Relaxed structures: Fddd Sc2Se3(001) on F-43m CdTe(110)

2 cells of Sc2Se3(001) on 3 of CdTe(110), with [100] along [1-1-2]; the film is strained by +4.3% and +4.0% in the plane and −1.7% along its normal. The learned potential PET-MAD placed the film on the substrate, for up to three pairs of terminations. DFT then relaxed up to 6 Å on each side of the interface, with the rest of the substrate held and the rest of the film rigid, and the same atoms of each slab alone.

The interface (30 Cd, 32 Sc, 48 Se and 30 Te atoms), relaxed in r2SCAN+rVV10:
140
Lattice="4.6152 6.5269 0 -9.2304 6.5269 0 0 0 57.6" pbc="T T F"
Te -4.618 5.041 6.652
Te -0.002 5.041 6.652
Te -4.618 11.568 6.652
Cd -2.311 3.733 7.458
Cd 2.304 3.733 7.458
Cd -2.311 10.26 7.458
Cd -4.616 6.459 9.072
Cd -0.001 6.459 9.072
Cd -4.616 12.986 9.072
Te -6.926 8.105 9.2
Te -2.31 8.105 9.2
Te 2.305 8.106 9.2
Cd -2.308 3.264 11.462
Cd 2.308 3.264 11.462
Te -4.615 4.895 11.462
Te 0 4.895 11.462
Cd -2.308 9.79 11.462
Te -4.615 11.422 11.462
Cd 0 0 13.77
Te -2.308 1.632 13.77
Cd -4.615 6.527 13.77
Cd 0 6.527 13.77
Te -6.923 8.159 13.77
Te -2.308 8.159 13.77
Cd -2.308 3.264 16.078
Cd 2.308 3.264 16.078
Te -4.615 4.895 16.078
Te 0 4.895 16.078
Cd -2.308 9.79 16.078
Te -4.615 11.422 16.078
Cd 0 0 18.385
Te -2.308 1.632 18.385
Cd -4.615 6.527 18.385
Cd 0 6.527 18.385
Te -6.923 8.159 18.385
Te -2.308 8.159 18.385
Cd -2.308 3.264 20.693
Cd 2.308 3.263 20.693
Te -4.615 4.895 20.693
Te 0 4.895 20.693
Cd -2.308 9.79 20.693
Te -4.615 11.422 20.693
Cd 0 0 23
Te -2.308 1.632 23
Cd -4.615 6.527 23
Cd 0 6.527 23
Te -6.923 8.159 23
Te -2.308 8.159 23
Cd -2.331 3.393 25.176
Te -4.664 4.88 25.247
Cd -2.459 9.91 25.191
Te 0.102 4.788 25.256
Cd -6.778 9.645 25.431
Te -4.72 11.571 25.457
Cd -0.074 7.03 26.842
Cd -4.303 6.504 27.488
Te -2.323 8.408 27.473
Te -2.434 1.955 27.602
Te -6.792 7.855 27.641
Cd -0.182 0.24 27.805
Se -3.695 6.645 30.289
Se -0.862 9.824 30.338
Se 1.249 3.379 30.404
Se 3.499 6.627 30.392
Sc -5.868 8.269 30.439
Sc 1.302 8.35 30.461
Sc -2.225 8.26 32.028
Se 0.134 6.672 32.087
Se -4.608 9.843 32.107
Sc 0.089 1.775 32.15
Se -2.25 3.378 32.206
Sc 2.369 4.94 32.178
Sc -4.591 4.967 32.176
Se -6.881 6.643 32.176
Se -3.43 6.732 33.946
Se 3.457 6.732 34.008
Se -1.078 9.756 33.982
Se 1.294 3.267 34.06
Sc -5.7 8.242 34.055
Sc 1.211 8.241 34.058
Sc 0.058 1.712 35.913
Se -2.225 3.245 35.947
Se -6.895 6.707 35.949
Se 0.028 6.707 35.949
Sc -2.25 8.239 35.913
Se -4.533 9.772 35.947
Sc -1.096 4.971 37.733
Sc -3.404 11.498 37.733
Se 1.174 3.293 37.783
Se -3.363 6.661 37.784
Se 3.56 6.661 37.784
Sc -5.709 8.236 37.835
Sc 1.214 8.236 37.835
Se -1.133 9.819 37.783
Se -2.154 3.354 39.619
Se -6.966 6.596 39.619
Se -0.044 6.596 39.619
Se -4.461 9.881 39.619
Sc 0.058 1.713 39.653
Sc -2.25 8.24 39.653
Se 1.107 3.335 41.602
Sc -1.098 4.975 41.568
Se -3.303 6.619 41.603
Se 3.62 6.619 41.603
Se -1.2 9.862 41.602
Sc -3.405 11.502 41.568
Se -2.212 3.398 43.44
Sc -4.555 4.972 43.385
Sc 2.368 4.972 43.385
Se -6.902 6.555 43.436
Se 0.021 6.555 43.436
Se -4.519 9.925 43.44
Sc 0.058 1.708 43.491
Sc -2.249 8.235 43.491
Se 1.183 3.443 45.273
Sc -1.097 4.976 45.308
Se -3.38 6.508 45.273
Se 3.543 6.508 45.273
Se -1.125 9.97 45.273
Sc -3.405 11.503 45.308
Sc -4.561 4.976 47.137
Sc 2.362 4.976 47.137
Se -6.819 6.505 47.248
Se 0.104 6.505 47.248
Se -2.297 3.449 47.253
Se -4.605 9.976 47.253
Se 1.228 3.324 49.021
Se -3.419 6.629 49.017
Se 3.504 6.629 49.017
Se -1.079 9.851 49.021
Sc -5.711 8.239 49.15
Sc 1.212 8.239 49.15
Sc -1.095 4.975 49.181
Sc -3.403 11.501 49.181
Sc -4.56 4.981 50.607
Sc 2.363 4.981 50.607
Se -2.462 3.476 50.958
Se -6.658 6.48 50.961
Se 0.265 6.48 50.961
Se -4.77 10.003 50.958

The strained slab of Fddd Sc2Se3(001) alone (32 Sc and 48 Se atoms), relaxed in r2SCAN+rVV10:
80
Lattice="4.6152 6.5269 0 -9.2304 6.5269 0 0 0 34.56" pbc="T T F"
Se 1.419 3.221 6.933
Se -3.621 6.735 6.934
Se 3.302 6.736 6.933
Se -0.889 9.748 6.934
Sc -5.716 8.241 7.268
Sc 1.206 8.241 7.268
Sc 0.053 1.714 8.715
Sc 2.359 4.979 8.748
Sc -2.257 8.242 8.715
Sc -4.562 4.977 8.75
Se -2.277 3.357 8.872
Se -6.849 6.599 8.872
Se 0.075 6.599 8.872
Se -4.584 9.884 8.871
Se 1.25 3.238 10.641
Se -3.452 6.719 10.642
Se 3.471 6.719 10.642
Se -1.058 9.765 10.641
Sc -5.717 8.241 10.763
Sc 1.207 8.241 10.762
Sc 0.054 1.715 12.58
Se -2.229 3.248 12.614
Se -6.899 6.71 12.616
Se 0.024 6.71 12.616
Sc -2.253 8.242 12.58
Se -4.537 9.775 12.614
Sc -1.1 4.974 14.4
Sc -3.408 11.501 14.4
Se 1.17 3.296 14.45
Se -3.367 6.665 14.451
Se 3.556 6.665 14.451
Sc -5.713 8.239 14.502
Sc 1.21 8.239 14.502
Se -1.137 9.823 14.45
Sc 0.054 1.716 16.32
Se -2.158 3.358 16.285
Se -6.97 6.599 16.286
Se -0.047 6.599 16.286
Sc -2.254 8.243 16.32
Se -4.465 9.884 16.285
Sc -1.101 4.978 18.235
Sc -3.409 11.505 18.235
Se 1.103 3.338 18.269
Se -3.307 6.622 18.27
Se 3.616 6.622 18.27
Se -1.204 9.865 18.269
Se -2.216 3.401 20.107
Sc -4.559 4.976 20.052
Sc 2.364 4.976 20.052
Se -6.905 6.559 20.103
Se 0.017 6.559 20.103
Se -4.523 9.928 20.107
Sc 0.054 1.712 20.157
Sc -2.253 8.239 20.157
Se 1.179 3.447 21.94
Se -3.384 6.512 21.939
Se 3.539 6.512 21.939
Se -1.129 9.974 21.94
Sc -1.101 4.98 21.975
Sc -3.409 11.507 21.975
Sc -4.564 4.979 23.804
Sc 2.358 4.979 23.804
Se -2.301 3.452 23.92
Se -6.823 6.508 23.915
Se 0.1 6.508 23.915
Se -4.608 9.979 23.92
Se 1.225 3.327 25.688
Se -3.423 6.632 25.684
Se 3.5 6.632 25.684
Se -1.083 9.854 25.688
Sc -1.099 4.978 25.848
Sc -5.715 8.242 25.817
Sc 1.208 8.242 25.817
Sc -3.407 11.505 25.848
Sc -4.564 4.984 27.273
Sc 2.359 4.984 27.273
Se -2.466 3.479 27.625
Se -6.662 6.483 27.628
Se 0.261 6.483 27.628
Se -4.774 10.006 27.625
